Relaxed structures from a DFT study of a 5-layer stack of WS2 in AbA CaC AbA BaB AbA stacking; sites lettered from the bottom, anions in capitals

They can include metastable forms, forms that only their symmetry keeps from distorting, and reference structures, such as a clean host or a free molecule. Many lattices were held, and may come from another functional.

A free-standing sheet (10 S and 5 W atoms), relaxed in r2SCAN+rVV10:
15
Lattice="2.7482 -1.5867 0 2.7482 1.5867 0 0 0 43" pbc="T T F"
S 0 0 7.426
W 1.832 0 8.991
S 0 0 10.555
S 3.664 0 13.683
W 0 0 15.247
S 3.664 0 16.812
S 0 0 19.93
W 1.832 0 21.494
S 0 0 23.06
S 1.832 0 26.186
W 0 0 27.751
S 1.832 0 29.316
S 0 0 32.451
W 1.832 0 34.017
S 0 0 35.581

A free-standing sheet (10 S and 5 W atoms), relaxed in rev-vdW-DF2:
15
Lattice="2.7455 -1.5851 0 2.7455 1.5851 0 0 0 43" pbc="T T F"
S 0 0 7.499
W 1.83 0 9.078
S 0 0 10.657
S 3.661 0 13.708
W 0 0 15.288
S 3.661 0 16.867
S 0 0 19.917
W 1.83 0 21.496
S 0 0 23.076
S 1.83 0 26.131
W 0 0 27.711
S 1.83 0 29.291
S 0 0 32.347
W 1.83 0 33.927
S 0 0 35.506

A free-standing sheet (10 S and 5 W atoms), relaxed in optB86b-vdW:
15
Lattice="2.7439 -1.5842 0 2.7439 1.5842 0 0 0 43" pbc="T T F"
S 0 0 7.461
W 1.829 0 9.04
S 0 0 10.62
S 3.659 0 13.688
W 0 0 15.268
S 3.659 0 16.848
S 0 0 19.915
W 1.829 0 21.494
S 0 0 23.075
S 1.829 0 26.15
W 0 0 27.73
S 1.829 0 29.311
S 0 0 32.387
W 1.829 0 33.968
S 0 0 35.547

A free-standing sheet (10 S and 5 W atoms), relaxed in LDA:
15
Lattice="2.7114 -1.5654 0 2.7114 1.5654 0 0 0 43" pbc="T T F"
S 0 0 7.784
W 1.808 0 9.349
S 0 0 10.915
S 3.615 0 13.853
W 0 0 15.419
S 3.615 0 16.986
S 0 0 19.927
W 1.808 0 21.493
S 0 0 23.06
S 1.808 0 26.012
W 0 0 27.578
S 1.808 0 29.145
S 0 0 32.094
W 1.808 0 33.661
S 0 0 35.225
